Relaxed surfaces of SiCu6Au3 (C2/m)

Miller indices refer to the conventional cell with roughly a = 8.1 Å, b = 8.1 Å, c = 8.4 Å, beta = 103.8°. A slab's termination, or an adsorbate's site, needn't be the most stable one. Unless it was free, the lattice is the bulk crystal's, which may come from another functional.

A (001) slab (12 Au, 24 Cu and 4 Si atoms), relaxed in r2SCAN:
40
Lattice="5.6172 0 0 0.0078 5.6172 0 0 0 29.3228" pbc="T T F"
Au 2.805 2.801 7.08
Au 5.602 2.84 7.196
Au 2.848 5.598 7.196
Cu 5.583 5.575 7.502
Cu 1.417 1.415 8.878
Cu 4.183 1.452 8.958
Cu 4.153 4.147 9.027
Cu 1.458 4.181 8.958
Si 0.009 0.009 10.291
Cu 2.772 0.061 10.437
Cu 0.065 2.772 10.437
Si 2.747 2.744 10.521
Cu 4.268 4.262 11.798
Cu 1.289 1.288 11.939
Cu 4.3 1.324 11.869
Cu 1.33 4.298 11.869
Au 2.802 2.799 13.565
Au 5.588 2.845 13.629
Au 2.853 5.584 13.629
Cu 5.606 5.598 13.742
Cu 4.216 4.21 15.581
Au 4.226 1.346 15.694
Au 1.352 4.224 15.694
Au 1.394 1.392 15.758
Cu 2.907 2.903 17.384
Cu 5.514 2.866 17.454
Cu 2.874 5.51 17.454
Cu 5.554 5.546 17.525
Si 1.449 1.447 18.802
Cu 4.132 1.419 18.886
Cu 1.425 4.13 18.886
Si 4.188 4.182 19.032
Cu 0.044 0.044 20.296
Cu 2.739 0.01 20.364
Cu 0.014 2.739 20.364
Cu 2.78 2.776 20.444
Cu 4.239 4.233 21.821
Au 4.212 1.351 22.127
Au 1.357 4.21 22.127
Au 1.392 1.39 22.242

A (111) slab (18 Au, 36 Cu and 6 Si atoms), relaxed in r2SCAN with the first 20 atoms held:
60
Lattice="5.6172 0 0 -1.4361 11.0601 0 0 0 25.3717" pbc="T T F"
Cu 1.351 7.406 11.441
Cu 4.239 7.404 11.442
Au 2.82 9.65 11.5
Cu -0.012 5.366 11.629
Si 2.797 5.366 11.629
Cu -0.023 9.694 11.551
Cu 0 1.037 11.707
Au 2.774 1.081 11.758
Cu 1.354 3.328 11.816
Cu 4.243 3.326 11.817
Cu 1.357 5.566 13.668
Cu 4.241 5.557 13.658
Au -0.031 7.832 13.701
Au 2.802 7.842 13.682
Si -0.008 3.577 13.794
Cu 2.801 3.577 13.794
Cu 1.36 1.597 13.931
Cu 4.245 1.589 13.921
Au 1.363 10.372 13.907
Au 4.197 10.382 13.887
Au 4.265 2.344 7.141
Cu 5.553 0.012 7.207
Si 2.886 8.973 7.25
Cu 1.508 10.986 7.225
Au 2.741 4.742 7.31
Cu -0.094 9.027 7.265
Cu 1.405 2.356 7.372
Cu 4.214 6.922 7.446
Cu -0.005 4.751 7.487
Cu 1.393 7.014 7.466
Au 1.429 0.517 9.327
Cu 1.353 9.314 9.276
Si -0.02 7.324 9.402
Cu 2.821 7.399 9.449
Cu 4.276 9.335 9.364
Au 4.262 0.532 9.454
Au 0.011 3.082 9.588
Au 2.803 3.058 9.607
Cu 1.403 5.374 9.574
Cu 4.197 5.351 9.581
Cu 1.372 3.747 15.793
Cu 4.235 3.773 15.8
Au 2.809 6.006 15.818
Cu -0.011 6.06 15.847
Cu -0.031 1.712 15.938
Si 2.823 1.707 15.965
Cu 4.193 8.454 15.959
Au 1.339 8.516 16.088
Cu 2.829 10.727 16.122
Cu -0.086 10.768 16.177
Cu 1.389 1.975 17.921
Cu 4.227 2.031 17.956
Au 0.009 4.278 18.025
Au 2.801 4.229 18.124
Cu 2.915 9.036 18.124
Cu -0.163 9.091 18.143
Cu 1.431 11.037 18.113
Si 5.562 0.033 18.19
Au 4.236 6.763 18.164
Au 1.398 6.78 18.27

A (11-2) slab (18 Au, 36 Cu and 6 Si atoms), relaxed in r2SCAN with the first 20 atoms held:
60
Lattice="5.6172 0 0 -1.4126 12.9968 0 0 0 24.6583" pbc="T T F"
Cu 0.008 10.629 10.796
Au 2.851 10.577 10.838
Cu 1.38 8.402 11.291
Cu 4.265 8.392 11.299
Cu 0.012 6.359 11.439
Si 2.82 6.359 11.439
Cu 1.376 4.325 11.579
Cu 4.26 4.316 11.587
Au 2.789 2.14 12.04
Cu 0.016 2.088 12.082
Au 0 12.732 12.711
Au 2.834 12.712 12.701
Cu 1.382 10.461 13.08
Cu 4.271 10.462 13.082
Si 0.016 8.478 13.282
Cu 2.824 8.478 13.282
Cu 1.378 6.494 13.481
Cu 4.267 6.495 13.483
Au 0.031 4.225 13.852
Au 2.815 4.244 13.863
Au 2.798 6.056 7.337
Cu 1.466 3.821 7.604
Cu 4.176 3.886 7.617
Cu 0.031 5.889 7.576
Si 2.88 1.906 7.686
Cu -0.054 1.917 7.759
Cu 1.44 0.038 7.936
Cu 2.788 12.948 7.938
Au 1.339 10.862 8.339
Cu 4.248 10.902 8.556
Au 2.84 8.592 8.731
Au -0.019 8.557 8.888
Si 0.024 4.361 9.518
Cu 4.215 6.43 9.486
Cu 1.426 6.463 9.497
Cu 2.804 4.385 9.631
Cu 1.401 2.339 9.763
Cu 4.245 2.37 9.819
Au 2.814 0.04 10.214
Au 0.019 0.076 10.163
Cu 1.41 1.873 14.39
Au 4.263 1.83 14.538
Cu -1.323 12.644 15.01
Cu 1.353 12.667 15.001
Cu 0.035 10.578 15.083
Si 2.81 10.627 15.085
Cu 1.383 8.478 15.239
Cu 4.268 8.513 15.234
Cu 0.005 6.345 15.736
Au 2.856 6.4 15.84
Au 1.393 4.142 16.447
Au 4.239 4.039 16.474
Cu 2.685 1.886 16.647
Cu 0.165 1.878 16.673
Cu 4.231 0.014 16.964
Cu 1.405 11.016 17.092
Cu 4.238 11.01 17.067
Si 0.016 12.938 17.077
Au 0.015 8.771 17.421
Au 2.821 8.837 17.424
